Relaxed structures: Pnma LaScO3(100) on I-42d CuGaSe2(110)

2 cells of LaScO3(100) on 2 of CuGaSe2(110), with [010] along [1-10]; the film is strained by −2.1% and −2.7% in the plane and +2.1% along its normal. The learned potential PET-MAD placed the film on the substrate, for up to three pairs of terminations. DFT then relaxed up to 6 Å on each side of the interface, with the rest of the substrate held and the rest of the film rigid, and the same atoms of each slab alone.

The interface (24 Cu, 24 Ga, 28 La, 84 O, 28 Sc and 48 Se atoms), relaxed in r2SCAN+rVV10:
236
Lattice="4.6083 6.4309 0 -8.9742 6.4309 0 0 0 57.6" pbc="T T F"
Se -3.401 2.473 7.096
Se -5.584 8.904 7.096
Se -7.938 5.701 7.438
Se -1.146 5.7 7.438
Cu -1.494 3.41 8.041
Ga -5.898 6.819 8.016
Ga 0.893 6.819 8.016
Cu -3.676 9.841 8.041
Cu -6.474 9.459 9.238
Cu 0.317 9.459 9.238
Se -4.485 5.522 9.446
Se 2.306 5.522 9.446
Ga -2.25 6.434 9.435
Ga 4.541 6.435 9.435
Se 0.098 2.423 9.45
Se -2.085 8.853 9.45
Ga -1.067 3.226 11.406
Se -7.863 5.647 11.426
Se -1.071 5.647 11.426
Cu -5.586 6.423 11.391
Cu 1.205 6.423 11.391
Se -5.537 8.832 11.382
Se 1.254 8.832 11.382
Ga -3.25 9.657 11.406
Cu 0 0 13.384
Se 0.021 2.399 13.4
Ga -4.487 3.215 13.384
Ga 2.304 3.215 13.384
Se -4.448 5.639 13.369
Se 2.343 5.639 13.369
Cu -2.183 6.431 13.384
Se -2.161 8.83 13.4
Se -1.07 5.615 15.347
Se -3.253 12.045 15.347
Se -3.356 2.424 15.378
Cu -1.091 3.215 15.362
Ga -5.579 6.431 15.362
Ga 1.213 6.431 15.362
Se -5.539 8.855 15.378
Cu -3.274 9.646 15.362
Ga 0 0 17.34
Se 0.039 2.424 17.325
Cu -4.487 3.215 17.34
Cu 2.304 3.215 17.34
Ga -2.183 6.431 17.34
Se -2.144 8.855 17.325
Se -4.466 5.615 17.355
Se 2.326 5.615 17.355
Ga -1.091 3.215 19.318
Se -7.843 5.639 19.333
Se -1.052 5.639 19.333
Cu -5.579 6.431 19.318
Cu 1.213 6.431 19.318
Se -5.557 8.83 19.303
Se 1.234 8.83 19.303
Ga -3.274 9.646 19.318
Cu 0 0 21.296
Se 0.021 2.399 21.311
Ga -4.487 3.215 21.296
Ga 2.304 3.215 21.296
Se -4.448 5.639 21.281
Se 2.343 5.639 21.281
Cu -2.183 6.431 21.296
Se -2.161 8.83 21.311
Se -3.356 2.424 23.289
Cu -1.091 3.215 23.274
Se -1.07 5.615 23.259
Ga -5.579 6.431 23.274
Ga 1.213 6.431 23.274
Se -5.539 8.855 23.289
Cu -3.274 9.646 23.274
Se -3.253 12.045 23.259
Se 0.072 2.419 25.193
Cu 2.315 3.258 25.242
Se -2.136 8.855 25.221
Se -4.453 5.598 25.252
Se 2.307 5.643 25.297
Ga -2.176 6.431 25.257
Ga 4.601 6.42 25.254
Cu 0.122 9.638 25.251
Ga -1.083 3.222 27.143
Se -7.841 5.64 27.249
Cu -5.572 6.401 27.193
Se -5.529 8.797 27.164
Se 1.252 8.806 27.201
Ga -3.247 9.645 27.216
Se -1.059 5.645 27.263
Cu 1.232 6.391 27.341
Ga -4.315 3.457 29.107
Ga -6.703 9.568 29.097
Se -0.07 2.434 29.16
Cu -2.282 6.366 29.208
Se -2.055 8.852 29.19
Cu -4.369 12.854 29.206
Se 2.316 5.565 29.31
Se -4.621 5.797 29.276
O -6.007 8.97 30.742
O -3.617 2.85 30.754
O -8.004 5.98 30.947
O -1.441 5.681 30.952
La 0.522 6.901 31.501
La -3.869 10.145 31.493
Sc -0.516 0.425 32.038
Sc -2.768 6.795 32.038
O 0.212 2.311 32.117
Sc 1.742 3.617 32.084
Sc -5.016 3.695 32.092
La -1.66 3.66 32.128
La -6.193 6.88 32.145
O -1.275 8.243 32.187
O 3.314 4.943 32.294
O -4.283 5.526 32.33
O 0.554 4.996 33.013
O 2.36 7.557 32.969
O -3.973 8.233 32.976
O -2.113 10.78 33.023
O -6.587 9.195 33.748
O -4.047 3.256 33.755
O -2.069 6.055 33.779
O -8.519 6.531 33.774
O -1.284 3.377 34.597
La 2.846 5.296 34.62
O -5.77 6.593 34.643
La -1.652 8.495 34.598
Sc -2.816 2.035 34.84
Sc -4.996 8.477 34.839
Sc -7.309 5.261 34.857
Sc -0.515 5.263 34.853
La -3.877 5.24 35.134
O 0.235 7.158 35.096
O -4.267 10.38 35.101
La 0.612 2.017 35.172
O 2.926 7.217 36.049
O -3.441 7.814 36.046
O 1.045 4.596 36.054
O -1.574 10.416 36.051
O -3.478 3.014 36.617
O -1.649 5.575 36.614
O -7.965 6.23 36.617
O -6.136 8.79 36.614
La 0.691 6.83 37.5
La -3.796 10.045 37.5
O 0.134 2.36 37.612
O -4.353 5.575 37.612
Sc -0.578 0.439 37.814
Sc -5.065 3.654 37.814
Sc 1.725 3.655 37.812
Sc -2.762 6.87 37.812
O 3.313 4.95 38.014
O -1.174 8.166 38.014
La -1.728 3.698 38.12
La -6.216 6.914 38.12
O 0.604 4.955 38.999
O 2.442 7.516 39.001
O -3.883 8.17 38.999
O -2.045 10.731 39.001
O -3.942 3.345 39.577
O -2.107 5.903 39.573
O -8.429 6.561 39.577
O -6.594 9.118 39.573
La 2.817 5.307 40.459
La -1.67 8.523 40.459
O -1.233 3.344 40.562
O -5.72 6.559 40.562
Sc -2.822 2.048 40.765
Sc -7.309 5.263 40.765
Sc -0.518 5.265 40.763
Sc -5.005 8.48 40.763
O 0.195 7.184 40.965
O -4.292 10.4 40.965
La 0.632 2.005 41.077
La -3.855 5.221 41.077
O 1.069 4.624 41.96
O 2.903 7.179 41.96
O -3.418 7.84 41.96
O -1.584 10.395 41.96
O -3.478 3.014 42.526
O -1.649 5.575 42.522
O -7.965 6.23 42.526
O -6.136 8.79 42.522
La 0.691 6.83 43.409
La -3.796 10.045 43.409
O 0.134 2.36 43.52
O -4.353 5.575 43.52
Sc -0.578 0.439 43.722
Sc -5.065 3.654 43.722
Sc 1.725 3.655 43.721
Sc -2.762 6.87 43.721
O 3.313 4.95 43.922
O -1.174 8.166 43.922
La -1.728 3.698 44.029
La -6.216 6.914 44.029
O 0.604 4.955 44.907
O 2.442 7.516 44.91
O -3.883 8.17 44.907
O -2.045 10.731 44.91
O -3.942 3.345 45.486
O -2.107 5.903 45.482
O -8.429 6.561 45.486
O -6.594 9.118 45.482
La 2.824 5.303 46.326
La -1.663 8.519 46.326
O -1.234 3.344 46.506
O -5.721 6.56 46.506
Sc -2.843 2.056 46.684
Sc -7.33 5.271 46.684
Sc -0.532 5.281 46.684
Sc -5.019 8.496 46.684
O 0.189 7.19 46.889
O -4.298 10.406 46.889
La 0.66 1.987 47.008
La -3.827 5.202 47.008
O 1.079 4.59 47.814
O 2.936 7.182 47.816
O -3.408 7.805 47.814
O -1.551 10.397 47.816
O -3.525 3.034 48.419
O -1.681 5.611 48.416
O -8.012 6.25 48.419
O -6.168 8.826 48.416
La 0.621 6.883 49.403
La -3.866 10.098 49.403
O 0.289 2.253 49.55
Sc 1.657 3.817 49.551
O -4.198 5.468 49.55
Sc 3.857 6.884 49.552
Sc -2.83 7.033 49.551
Sc -0.63 10.1 49.552
La -1.621 3.621 49.876
O 3.284 4.972 49.921
La -6.108 6.837 49.876
O -1.203 8.188 49.921
O 0.232 4.868 50.515
O 2.401 7.893 50.516
O -4.255 8.083 50.515
O -2.086 11.109 50.516

The strained slab of Pnma LaScO3(100) alone (28 La, 84 O and 28 Sc atoms), relaxed in r2SCAN+rVV10:
140
Lattice="4.6083 6.4309 0 -8.9742 6.4309 0 0 0 33.6" pbc="T T F"
O -3.437 2.631 7.048
O -1.269 5.656 7.047
O -7.924 5.846 7.048
O -5.757 8.871 7.047
O 0.171 2.334 7.634
O -4.316 5.549 7.635
La 0.596 6.896 7.687
La -3.891 10.112 7.688
Sc -0.406 0.425 7.993
Sc 1.793 3.494 7.992
Sc -4.894 3.64 7.993
O 3.126 5.083 7.966
Sc -2.694 6.71 7.992
O -1.361 8.299 7.966
La -1.657 3.644 8.173
La -6.145 6.86 8.173
O 0.637 4.897 9.141
O 2.502 7.499 9.141
O -3.85 8.112 9.142
O -1.985 10.715 9.142
O -3.979 3.328 9.739
O -2.105 5.944 9.739
O -8.466 6.544 9.739
O -6.592 9.16 9.738
La 2.789 5.324 10.546
La -1.698 8.539 10.546
O -1.236 3.342 10.69
O -5.723 6.558 10.69
Sc -2.804 2.039 10.876
Sc -0.507 5.246 10.875
Sc -7.291 5.255 10.876
Sc -4.994 8.461 10.875
O 0.203 7.178 11.023
O -4.284 10.393 11.023
La 0.629 2.005 11.236
La -3.859 5.221 11.236
O 1.06 4.627 12.094
O 2.896 7.184 12.093
O -3.427 7.843 12.094
O -1.592 10.4 12.093
O -3.48 3.014 12.646
O -1.65 5.575 12.643
O -7.967 6.23 12.646
O -6.138 8.79 12.643
La 0.689 6.83 13.529
La -3.798 10.045 13.529
O 0.132 2.36 13.64
O -4.355 5.575 13.64
Sc -0.58 0.439 13.843
Sc -5.067 3.654 13.843
Sc 1.723 3.655 13.841
Sc -2.764 6.87 13.841
O 3.311 4.95 14.042
O -1.176 8.166 14.042
La -1.73 3.698 14.149
La -6.217 6.914 14.149
O 0.602 4.955 15.027
O 2.44 7.516 15.03
O -3.885 8.17 15.027
O -2.047 10.731 15.03
O -3.944 3.345 15.606
O -2.108 5.903 15.602
O -8.431 6.561 15.606
O -6.596 9.118 15.602
La 2.816 5.307 16.488
La -1.671 8.523 16.488
O -1.235 3.344 16.591
O -5.722 6.559 16.591
Sc -2.824 2.048 16.794
Sc -7.311 5.263 16.794
Sc -0.52 5.265 16.791
Sc -5.007 8.48 16.791
O 0.193 7.184 16.994
O -4.294 10.4 16.994
La 0.63 2.005 17.105
La -3.857 5.221 17.105
O 1.068 4.624 17.988
O 2.901 7.179 17.989
O -3.419 7.84 17.988
O -1.586 10.395 17.989
O -3.48 3.014 18.554
O -1.65 5.575 18.551
O -7.967 6.23 18.554
O -6.138 8.79 18.551
La 0.689 6.83 19.437
La -3.798 10.045 19.437
O 0.132 2.36 19.549
O -4.355 5.575 19.549
Sc 1.723 3.655 19.75
Sc -2.764 6.87 19.75
Sc -0.58 0.439 19.751
Sc -5.067 3.654 19.751
O 3.311 4.95 19.951
O -1.176 8.166 19.951
La -1.73 3.698 20.058
La -6.217 6.914 20.058
O 0.602 4.955 20.936
O 2.44 7.516 20.938
O -3.885 8.17 20.936
O -2.047 10.731 20.938
O -3.944 3.345 21.514
O -2.108 5.903 21.511
O -8.431 6.561 21.514
O -6.596 9.118 21.511
La 2.822 5.303 22.355
La -1.665 8.519 22.355
O -1.236 3.344 22.534
O -5.723 6.56 22.534
Sc -2.844 2.056 22.713
Sc -7.331 5.271 22.713
Sc -0.534 5.281 22.712
Sc -5.021 8.496 22.712
O 0.188 7.19 22.918
O -4.299 10.406 22.918
La 0.658 1.987 23.037
La -3.829 5.202 23.037
O 1.077 4.59 23.843
O 2.934 7.182 23.845
O -3.41 7.805 23.843
O -1.553 10.397 23.845
O -3.527 3.034 24.448
O -1.682 5.611 24.444
O -8.014 6.25 24.448
O -6.169 8.826 24.444
La 0.619 6.883 25.431
La -3.868 10.098 25.431
O 0.287 2.253 25.579
Sc 1.656 3.817 25.58
O -4.2 5.468 25.579
Sc 3.856 6.884 25.581
Sc -2.831 7.033 25.58
Sc -0.631 10.1 25.581
La -1.622 3.621 25.904
O 3.282 4.972 25.95
La -6.11 6.837 25.904
O -1.205 8.188 25.95
O 0.23 4.868 26.544
O 2.399 7.893 26.545
O -4.257 8.083 26.544
O -2.088 11.109 26.545
